Relaxed point defects in Mg4As2O (I4/mmm)

Each is one defect in a periodic cell, named by the atoms that it adds and removes. Nearby atoms may have rearranged, and its site needn't be the most stable one. Unless it was free, the lattice is the bulk crystal's, which may come from another functional.

Mg in place of one O atom (As18Mg37O8, charge +3, atomic moments summing to 0.2 μB), relaxed in r2SCAN+rVV10:
63
Lattice="-6.1186 -6.1186 -6.8696 -6.1186 6.1186 -6.8696 6.1186 -6.1186 -6.8696" pbc="T T T"
Mg -6.107 -6.129 -18.133
Mg -4.15 -8.063 -16.106
Mg -4.148 -4.19 -16.115
As -6.042 -2.16 -15.656
As -2.15 -2.111 -15.592
As -6.077 -6.128 -15.517
As -2.165 -6.126 -15.499
Mg -0.049 -10.164 -13.769
Mg -0.05 -2.093 -13.767
Mg -8.17 -2.044 -13.815
Mg -4.139 -2.038 -13.815
O -0.05 -8.15 -13.687
Mg -0.023 -6.127 -13.654
O -0.049 -4.106 -13.682
Mg -2.104 -8.165 -13.587
Mg -6.145 -4.082 -13.617
Mg -2.104 -4.092 -13.583
Mg -6.153 -0.012 -13.557
O -4.156 -0.01 -13.612
Mg -2.169 -0.005 -13.585
Mg -4.119 -6.125 -13.478
O -4.124 -4.036 -13.409
As -10.235 -1.955 -11.908
As -1.973 -1.964 -11.754
As -1.975 -6.131 -11.674
As -6.292 -1.982 -11.747
Mg 0.017 -8.225 -11.423
Mg 0.025 -4.03 -11.425
Mg -4.145 -3.495 -11.399
Mg -4.142 -0.003 -11.38
Mg -8.251 -0.011 -11.258
Mg -4.117 -6.122 -10.239
Mg 1.964 -6.13 -9.189
Mg -1.412 -6.123 -9.15
Mg -6.223 -1.96 -9.102
Mg -2 -1.961 -9.107
Mg -6.227 1.946 -9.106
Mg -1.996 1.935 -9.1
As -4.176 -3.977 -8.818
As 0.075 -3.967 -8.783
As -4.132 -0.011 -8.774
As -4.185 3.973 -8.819
As 3.97 -4.037 -8.716
O -1.99 -6.127 -7.166
Mg -4.007 -6.128 -7.044
Mg -2.048 -4.093 -6.941
Mg 1.975 -4.1 -6.94
Mg -4.112 -2.02 -6.864
O -2.069 -2.05 -6.864
Mg -4.11 2.005 -6.868
O -2.068 2.033 -6.905
Mg -2.091 -0.007 -6.806
Mg -0.024 -2.049 -6.746
O 1.996 -2.096 -6.548
As -4.119 -4.191 -5.043
As -0.167 -4.157 -4.881
As 4.144 -4.168 -4.88
As -4.093 -0.005 -4.929
As -0.138 -0.005 -4.863
Mg -2.123 -2.108 -4.555
Mg 1.977 -2.63 -4.531
Mg -2.126 2.098 -4.532
Mg -0.69 -0.019 -2.386

Mg in place of one As atom (As17Mg37O9, charge +1, atomic moments summing to 0.6 μB), relaxed in r2SCAN+rVV10:
63
Lattice="-6.1186 -6.1186 -6.8696 -6.1186 6.1186 -6.8696 6.1186 -6.1186 -6.8696" pbc="T T T"
Mg -6.117 -6.117 -18.601
Mg -8.251 -3.893 -16.127
Mg -3.983 -3.893 -16.124
As -2.21 -6.116 -15.688
As -10.162 -2.015 -15.682
As -2.073 -2.015 -15.683
As -6.118 -2.06 -15.602
Mg -2.04 -8.15 -13.728
Mg -2.041 -4.085 -13.729
Mg -6.119 -4.049 -13.672
Mg -8.158 -2.04 -13.682
Mg -4.078 -2.04 -13.684
O -8.152 0.002 -13.696
Mg -6.117 0.001 -13.698
O -4.083 0.002 -13.697
Mg -4.072 -6.117 -13.644
O -8.16 -4.069 -13.579
O -4.076 -4.07 -13.587
As -1.979 -10.195 -11.864
As -1.98 -2.04 -11.862
As -6.117 -6.118 -11.778
As -1.967 -6.116 -11.809
As -6.117 -2.005 -11.762
Mg 0.002 -8.154 -11.357
Mg -8.143 -4.071 -11.438
Mg -4.093 -4.072 -11.439
Mg 0.001 -4.076 -11.357
Mg -8.182 0.003 -11.449
Mg -4.054 0.002 -11.449
Mg -2.133 -2.223 -9.253
Mg 2.133 -2.221 -9.253
Mg -6.118 -6.118 -9.171
Mg -1.992 -6.118 -9.17
Mg 1.994 -6.116 -9.17
Mg -6.119 -2.046 -9.17
Mg -6.116 2.048 -9.17
Mg -0.001 0.001 -9.027
As -4.045 -4.099 -8.813
As 4.047 -4.098 -8.813
As -3.904 0.004 -8.817
As 0.002 -4.053 -8.732
O -6.117 -2.012 -7.064
O -6.117 2.015 -7.064
O -6.118 -6.117 -6.991
Mg -4.057 -6.117 -6.934
Mg 4.059 -6.117 -6.934
Mg -6.117 -4.043 -6.941
Mg -4.075 -2.031 -6.86
Mg -6.117 0.002 -6.867
Mg -4.075 2.035 -6.858
Mg -6.117 4.046 -6.94
Mg -2.038 -4.076 -6.815
Mg 2.042 -4.075 -6.814
Mg 0.002 -2.064 -6.804
Mg -2.045 0.003 -6.773
O -2.04 -2.045 -6.719
O 2.044 -2.045 -6.715
As -4.136 -4.077 -4.992
As -4.139 4.08 -4.992
As 0.001 -4.112 -4.893
As -4.149 0 -4.941
Mg -2.024 -2.041 -4.57
Mg 2.026 -2.04 -4.57

Mg in place of one As atom (As17Mg37O9, charge +3), loosely relaxed in r2SCAN+rVV10:
63
Lattice="-6.1186 -6.1186 -6.8696 -6.1186 6.1186 -6.8696 6.1186 -6.1186 -6.8696" pbc="T T T"
Mg -3.858 -3.857 -16.052
Mg -6.105 -6.099 -16.019
As -2.016 -10.217 -15.669
As -2.11 -6.113 -15.664
As -6.12 -2.143 -15.656
As -10.22 -2.015 -15.667
As -2.015 -2.015 -15.667
O -4.066 -8.167 -13.725
Mg -2.021 -8.161 -13.69
Mg -3.993 -6.116 -13.65
Mg 0.001 -6.117 -13.687
O -4.064 -4.065 -13.708
Mg -2.021 -4.075 -13.686
Mg -8.152 -2.022 -13.702
Mg -4.086 -2.022 -13.703
Mg -6.118 0.001 -13.705
Mg -6.118 -3.983 -13.633
As -6.118 -6.118 -11.929
As -2.025 -6.123 -11.775
As -10.247 -1.979 -11.791
As -6.119 -2.015 -11.778
As -1.989 -1.978 -11.794
Mg -0.003 -0.004 -11.847
Mg -4.075 -8.157 -11.417
Mg 0.002 -8.182 -11.407
Mg -4.073 -4.076 -11.418
Mg 0.001 -4.049 -11.408
Mg -8.171 0.004 -11.422
Mg -4.066 0.004 -11.421
Mg -6.116 -6.114 -9.207
Mg -2.03 -6.117 -9.16
Mg 2.027 -6.118 -9.162
Mg -2.252 -2.253 -9.18
Mg 2.256 -2.257 -9.177
Mg -6.117 -2.025 -9.159
Mg -6.117 2.024 -9.161
Mg -2.258 2.258 -9.182
As -4.098 -4.096 -8.8
As 0 -3.985 -8.788
As -4.006 0.005 -8.793
Mg 4.052 -6.116 -6.952
Mg -6.117 4.057 -6.95
Mg -4.051 -6.116 -6.948
O -2.019 -6.117 -6.919
O 2.019 -6.117 -6.923
Mg -6.117 -4.055 -6.949
O -6.118 -2.026 -6.898
O -6.117 2.029 -6.896
Mg -2.031 -4.093 -6.838
Mg 2.033 -4.093 -6.836
Mg 0.002 -2.13 -6.773
Mg -4.095 -2.042 -6.82
O -2.05 -2.048 -6.848
Mg -2.121 0.003 -6.785
Mg -4.095 2.044 -6.816
O -2.052 2.053 -6.84
As -4.129 -4.141 -4.92
As 0.001 -4.094 -4.913
As 4.132 -4.139 -4.925
As -4.089 -0.001 -4.908
Mg -2.04 -2.035 -4.55
Mg -2.043 2.041 -4.549
O 0 0.001 -0.127

Mg in place of one As atom (As17Mg37O9, charge -1), loosely relaxed in r2SCAN+rVV10:
63
Lattice="-6.1186 -6.1186 -6.8696 -6.1186 6.1186 -6.8696 6.1186 -6.1186 -6.8696" pbc="T T T"
Mg -8.071 -3.956 -16.201
Mg -4.191 -3.973 -16.182
As -2.28 -6.118 -15.708
As -10.107 -2.05 -15.687
As -2.141 -2.048 -15.687
As -6.131 -1.966 -15.599
Mg -2.085 -8.134 -13.777
Mg -2.085 -4.105 -13.78
Mg -6.134 -4.089 -13.717
Mg -8.167 -2.055 -13.683
Mg -4.09 -2.055 -13.692
Mg -6.128 0.001 -13.69
Mg -4.172 -6.12 -13.632
O -8.17 0 -13.627
O -4.084 0 -13.639
O -8.155 -4.068 -13.473
O -4.106 -4.072 -13.516
As -1.982 -10.16 -11.927
As -1.985 -2.08 -11.926
As -1.96 -6.119 -11.846
As -6.121 -1.995 -11.753
Mg -0.002 0.003 -11.584
Mg -8.198 0.002 -11.454
Mg -4.058 -0.001 -11.453
Mg -0.006 -8.12 -11.375
Mg -8.121 -4.071 -11.415
Mg -4.128 -4.083 -11.43
Mg -0.009 -4.116 -11.375
Mg -1.956 -2.168 -9.33
Mg 1.926 -2.147 -9.314
Mg -1.993 -6.12 -9.206
Mg 1.978 -6.118 -9.193
Mg -6.122 -2.076 -9.184
Mg -6.115 2.076 -9.184
Mg -0.036 -0.002 -8.909
As -3.987 -4.068 -8.817
As 3.975 -4.068 -8.817
As -3.837 0 -8.833
As -0.011 -4.151 -8.729
O -6.124 -2.007 -7.121
O -6.124 2.006 -7.119
Mg -4.069 -6.119 -6.92
Mg 4.055 -6.119 -6.92
Mg -6.126 -4.037 -6.928
Mg -4.048 -2.014 -6.897
Mg -6.127 0 -6.897
Mg -4.048 2.015 -6.894
Mg -6.126 4.036 -6.925
Mg -2.047 -4.063 -6.815
Mg 2.028 -4.063 -6.819
Mg -0.013 -2.03 -6.845
Mg -1.97 0.001 -6.736
O -2.035 -2.049 -6.608
O 2.015 -2.047 -6.636
As -4.156 -4.045 -5.049
As -4.187 -0.001 -4.964
As -4.158 4.044 -5.047
As -0.003 -4.125 -4.881
As -0.005 -0.001 -4.765
Mg 1.99 -2.033 -4.557
Mg -2.003 -2.045 -4.546
Mg -0.012 -0.004 -2.242
O -0.007 0 -0.144

Mg in place of one As atom (As17Mg37O9, charge -3), loosely relaxed in r2SCAN+rVV10:
63
Lattice="-6.1186 -6.1186 -6.8696 -6.1186 6.1186 -6.8696 6.1186 -6.1186 -6.8696" pbc="T T T"
Mg -4.153 -8.049 -16.197
Mg -4.149 -4.19 -16.204
As -2.012 -6.123 -15.655
As -10.126 -2.094 -15.689
As -2.132 -2.099 -15.693
As -6.13 -2.01 -15.627
Mg -4.126 -6.119 -13.792
Mg -6.128 -4.144 -13.777
Mg -2.074 -8.145 -13.726
Mg -0.009 -6.119 -13.73
Mg -2.075 -4.092 -13.722
Mg -8.149 -2.077 -13.726
Mg -4.105 -2.078 -13.724
O -8.161 0 -13.717
Mg -6.128 0 -13.727
O -4.094 -0.001 -13.719
O -4.077 -8.158 -13.458
O -4.078 -4.079 -13.454
As -2.014 -10.209 -11.934
As -2.011 -2.028 -11.925
As -1.974 -6.121 -11.797
As -6.127 -1.998 -11.773
Mg -8.156 -0.002 -11.453
Mg -4.097 0 -11.453
Mg -0.009 0.003 -11.519
Mg -0.01 -8.162 -11.412
Mg -4.143 -8.093 -11.421
Mg -4.148 -4.145 -11.42
Mg -0.009 -4.075 -11.411
Mg -1.985 -1.931 -9.33
Mg -1.984 1.925 -9.332
Mg -1.948 -6.117 -9.16
Mg 1.929 -6.12 -9.159
Mg -6.127 -1.968 -9.149
Mg -6.128 1.969 -9.147
Mg -0.009 0 -8.874
As -0.008 -4.105 -8.759
As -4.003 -4.02 -8.821
As 3.987 -4.022 -8.816
As -4.122 0.006 -8.784
Mg -4.064 -6.118 -6.933
Mg 4.047 -6.121 -6.935
Mg -6.126 -4.062 -6.934
Mg -2.03 -4.041 -6.852
Mg 2.011 -4.042 -6.855
O -6.126 -2.039 -6.949
Mg -4.061 -2.027 -6.854
Mg -0.008 -1.974 -6.904
Mg -2.009 0.002 -6.923
O -6.128 2.039 -6.945
Mg -4.062 2.028 -6.854
Mg -6.128 4.062 -6.929
O -2.058 -2.037 -6.585
O -2.06 2.041 -6.587
As -4.125 -4.092 -5.061
As -4.121 4.089 -5.057
As -0.007 -4.125 -4.899
As -4.163 -0.001 -4.93
As -0.009 -0.002 -4.776
Mg -1.99 1.978 -4.552
Mg -1.988 -1.969 -4.55
Mg -0.007 -0.005 -2.254
O -0.009 -0.001 -0.183

Mg in place of one As atom (As17Mg37O9, charge +2, atomic moments summing to 0.3 μB), loosely relaxed in r2SCAN+rVV10:
63
Lattice="-6.1186 -6.1186 -6.8696 -6.1186 6.1186 -6.8696 6.1186 -6.1186 -6.8696" pbc="T T T"
Mg -8.281 -3.862 -16.088
Mg -3.953 -3.864 -16.083
Mg -6.124 -6.107 -15.892
As -2.18 -6.112 -15.687
As -10.181 -2.014 -15.687
As -2.053 -2.013 -15.687
As -6.118 -2.04 -15.61
Mg -2.027 -8.156 -13.718
Mg 0.002 -6.117 -13.713
Mg -2.027 -4.077 -13.716
Mg -6.119 -3.994 -13.677
Mg -8.158 -2.023 -13.68
Mg -4.077 -2.023 -13.681
O -8.152 0.002 -13.709
Mg -6.117 0.002 -13.689
O -4.083 0.002 -13.711
Mg -4.011 -6.116 -13.641
O -8.174 -4.053 -13.599
O -4.062 -4.054 -13.608
As -1.956 -10.234 -11.828
As -1.991 -6.119 -11.793
As -6.117 -2.01 -11.751
As -1.962 -2.006 -11.829
Mg 0.002 -0.008 -11.827
Mg 0.002 -8.158 -11.367
Mg -8.141 -4.068 -11.439
Mg -4.095 -4.07 -11.44
Mg 0.001 -4.074 -11.37
Mg -8.179 0.004 -11.44
Mg -4.056 0.003 -11.44
Mg -6.118 -6.116 -9.212
Mg -1.975 -6.119 -9.166
Mg 1.979 -6.118 -9.165
Mg -2.157 -2.25 -9.216
Mg 2.158 -2.246 -9.217
Mg -6.119 -2.036 -9.161
Mg -6.116 2.035 -9.163
As -4.058 -4.098 -8.818
As 4.063 -4.097 -8.818
As -3.932 0.005 -8.817
As 0.002 -4.076 -8.741
O -6.117 -6.119 -7.024
Mg -4.055 -6.117 -6.964
Mg 4.058 -6.117 -6.963
Mg -6.117 -4.049 -6.965
O -6.117 -2.016 -7.016
O -6.117 2.018 -7.016
Mg -6.118 4.05 -6.969
Mg -2.037 -4.092 -6.812
Mg 2.041 -4.092 -6.812
Mg 0.002 -2.122 -6.808
Mg -4.089 -2.037 -6.848
Mg -2.107 0.004 -6.767
Mg -4.089 2.041 -6.844
O -2.053 -2.06 -6.74
O 2.057 -2.06 -6.739
As -4.16 -4.116 -4.955
As 0 0.001 -5.042
As -4.156 4.113 -4.962
As 0.002 -4.104 -4.881
As -4.128 -0.003 -4.92
Mg -2.021 -2.044 -4.57
Mg 2.022 -2.041 -4.571

Mg in place of one As atom (As17Mg37O9, charge -2, atomic moments summing to 0.3 μB), loosely relaxed in r2SCAN+rVV10:
63
Lattice="-6.1186 -6.1186 -6.8696 -6.1186 6.1186 -6.8696 6.1186 -6.1186 -6.8696" pbc="T T T"
Mg -8.081 -4.068 -16.186
Mg -4.172 -4.066 -16.188
As -2.104 -6.117 -15.682
As -10.117 -2.071 -15.684
As -2.139 -2.07 -15.687
As -6.128 -1.992 -15.615
Mg -2.076 -8.142 -13.747
Mg -4.144 -6.119 -13.72
Mg -6.127 -4.119 -13.742
Mg -2.076 -4.095 -13.746
Mg -8.155 -2.065 -13.704
Mg -4.1 -2.065 -13.704
O -8.165 0 -13.679
Mg -6.128 -0.001 -13.708
O -4.091 0 -13.68
O -4.086 -4.076 -13.487
As -2 -10.187 -11.922
As -2.001 -2.051 -11.919
As -1.966 -6.12 -11.819
As -6.127 -2.004 -11.764
Mg -0.009 0.004 -11.557
Mg -8.178 0 -11.454
Mg -4.076 0 -11.453
Mg -0.009 -8.142 -11.398
Mg -8.119 -4.113 -11.426
Mg -4.137 -4.115 -11.427
Mg -0.009 -4.095 -11.398
Mg -1.964 -2.055 -9.316
Mg 1.946 -2.054 -9.315
Mg -1.972 -6.119 -9.175
Mg 1.955 -6.119 -9.173
Mg -6.128 -1.99 -9.161
Mg -6.126 1.99 -9.16
Mg -0.008 -0.001 -8.891
As -3.998 -4.046 -8.818
As 3.979 -4.047 -8.816
As -4.032 0.001 -8.811
As -0.009 -4.125 -8.74
O -6.127 -2.028 -7.025
O -6.127 2.027 -7.023
Mg -4.067 -6.118 -6.927
Mg 4.049 -6.119 -6.926
Mg -6.127 -4.051 -6.934
Mg -4.06 -2.023 -6.877
Mg -0.008 -1.997 -6.87
Mg -6.127 0 -6.879
Mg -4.06 2.022 -6.876
Mg -6.128 4.051 -6.929
Mg -2.038 -4.054 -6.834
Mg 2.02 -4.054 -6.833
Mg -1.991 0.001 -6.849
O -2.049 -2.042 -6.616
O 2.033 -2.042 -6.616
O -2.05 2.043 -6.616
As -4.135 -4.068 -5.052
As -4.135 4.067 -5.051
As -0.009 -4.118 -4.897
As -4.17 -0.001 -4.947
As -0.008 -0.001 -4.773
Mg -1.999 -2 -4.556
Mg 1.984 -2.002 -4.556
Mg -0.009 -0.004 -2.252
O -0.009 -0.001 -0.16

One Mg vacancy (As48Mg95O24, charge -2), relaxed in r2SCAN+rVV10:
167
Lattice="12.2373 -8.1582 0 4.0791 -4.0791 -13.7392 10.1977 10.1977 6.8696" pbc="T T T"
As 14.198 -10.193 -11.763
As 10.197 -6.119 -11.814
As 14.267 -6.113 -11.81
As 6.196 -2.038 -11.766
Mg 16.315 -8.383 -11.578
Mg 4.079 -3.855 -11.577
Mg 12.269 -8.167 -11.433
Mg 8.128 -4.072 -11.436
Mg 12.249 -4.111 -11.438
Mg 14.248 -10.195 -9.166
Mg 10.199 -6.121 -9.167
Mg 14.287 -6.131 -9.183
Mg 18.352 -6.126 -9.191
Mg 6.147 -2.036 -9.168
Mg 10.203 -2.037 -9.171
Mg 14.275 -2.032 -9.171
Mg 10.219 2.069 -9.168
As 16.316 -8.16 -8.834
As 12.22 -8.149 -8.775
As 8.179 -4.086 -8.786
As 12.236 -4.081 -8.783
As 16.314 -4.071 -8.793
As 20.402 -4.069 -8.792
As 8.18 0.007 -8.782
As 12.24 -0.004 -8.788
As 16.308 0 -8.79
O 14.271 -10.195 -6.871
Mg 14.277 -8.158 -6.869
O 14.283 -6.121 -6.867
Mg 16.322 -6.122 -6.888
O 18.358 -6.116 -6.883
Mg 20.405 -6.102 -6.874
Mg 6.115 -4.078 -6.885
Mg 10.201 -4.08 -6.853
Mg 14.274 -4.08 -6.863
Mg 18.357 -4.076 -6.879
Mg 22.488 -4.053 -6.869
Mg 4.079 -2.035 -6.897
O 6.122 -2.038 -6.89
Mg 8.164 -2.039 -6.858
O 10.202 -2.039 -6.855
Mg 12.238 -2.041 -6.856
O 14.275 -2.04 -6.861
Mg 16.317 -2.035 -6.863
O 18.359 -2.036 -6.875
Mg 20.405 -2.047 -6.872
O 22.453 -2.022 -6.869
Mg 24.542 -1.872 -6.868
Mg 6.125 0.003 -6.885
Mg 10.198 0.007 -6.859
Mg 14.276 0.005 -6.862
Mg 18.362 0.008 -6.871
Mg 22.391 0.004 -6.869
O 10.201 2.048 -6.863
O 14.278 2.046 -6.869
Mg 16.316 2.047 -6.869
O 18.356 2.048 -6.87
Mg 12.24 2.051 -6.867
Mg 14.277 4.095 -6.869
O 14.277 6.064 -6.869
O 10.194 -6.12 -6.848
Mg 12.238 -6.123 -6.841
As 8.137 -4.071 -4.952
As 16.332 -4.074 -4.958
As 4.096 -0.008 -4.964
As 12.238 -8.155 -4.904
As 12.238 -4.084 -4.909
As 20.396 -4.071 -4.948
As 8.155 0.008 -4.944
As 12.238 0.007 -4.947
As 16.314 0.003 -4.948
As 20.375 0.003 -4.946
As 12.229 4.081 -4.943
As 16.322 4.077 -4.945
Mg 10.169 -6.122 -4.57
Mg 14.306 -6.122 -4.572
Mg 18.362 -6.119 -4.567
Mg 6.117 -2.036 -4.571
Mg 18.365 -2.033 -4.568
Mg 22.472 -2.023 -4.565
Mg 10.22 2.075 -4.566
Mg 14.278 2.08 -4.563
Mg 18.341 2.066 -4.57
Mg 10.216 -2.046 -4.547
Mg 14.264 -2.047 -4.549
Mg 8.189 -4.086 -2.302
Mg 16.279 -4.095 -2.303
Mg 4.048 0.009 -2.305
Mg 8.173 -0.026 -2.298
Mg 12.236 -0.04 -2.305
Mg 16.295 -0.035 -2.302
Mg 20.389 0.001 -2.302
Mg 8.149 4.073 -2.3
Mg 12.25 4.087 -2.319
Mg 16.298 4.086 -2.322
Mg 12.239 -7.934 -2.16
Mg 12.237 -4.302 -2.162
As 10.12 -6.119 -1.972
As 14.355 -6.122 -1.974
As 14.276 6.124 -1.96
As 6.12 -2.038 -1.924
As 10.192 -2.037 -1.923
As 14.285 -2.042 -1.924
As 18.355 -2.047 -1.921
As 22.42 -2.044 -1.91
As 6.139 2.037 -1.922
As 10.2 2.037 -1.92
As 14.276 2.034 -1.921
As 18.36 2.032 -1.923
Mg 10.265 -4.242 0.001
Mg 14.209 -4.247 0
O 8.173 -4.091 0
O 16.298 -4.096 0.001
Mg 18.347 -4.071 0.003
Mg 6.119 -4.049 0.001
O 12.237 -4.024 0.003
Mg 8.213 -2.061 0.002
Mg 12.236 -2.055 0.002
Mg 16.263 -2.065 0.001
Mg 4.024 -2.018 0
Mg 20.395 -2.043 0.01
O 4.065 0.012 0.001
Mg 6.119 -0.029 0.001
O 8.158 -0.007 0.002
Mg 10.198 -0.007 0.001
O 12.237 -0.006 0.001
Mg 14.274 -0.01 0
O 16.313 -0.008 -0.006
Mg 18.347 -0.017 0.005
O 20.393 -0.002 0.015
Mg 22.429 0.004 0.02
Mg 1.973 0.163 0.001
Mg 4.123 2.036 0.001
Mg 8.152 2.032 0.002
Mg 12.239 2.035 -0.006
Mg 16.316 2.033 -0.01
Mg 20.39 2.037 0.016
O 8.155 4.076 0.006
Mg 10.197 4.075 -0.005
O 12.239 4.081 -0.007
Mg 14.276 4.081 -0.012
O 16.312 4.079 -0.013
Mg 18.35 4.079 -0.01
Mg 12.241 6.12 -0.005
As 14.286 -2.033 1.925
As 18.35 -2.049 1.923
As 6.141 2.036 1.926
As 10.207 2.04 1.922
As 14.274 2.044 1.92
As 18.334 2.033 1.913
As 10.199 6.111 1.925
As 14.278 6.121 1.915
Mg 16.284 -4.094 2.307
Mg 12.236 -0.04 2.303
Mg 16.296 -0.029 2.299
Mg 20.399 0.008 2.322
Mg 8.152 4.065 2.305
Mg 12.239 4.072 2.303
Mg 16.312 4.077 2.302
Mg 12.227 8.171 2.315
Mg 14.283 2.054 4.566
Mg 18.388 2.054 4.564
Mg 10.199 6.159 4.569
Mg 14.265 6.151 4.57
As 20.386 -0.005 4.945
As 16.295 4.084 4.945
As 12.247 8.154 4.943
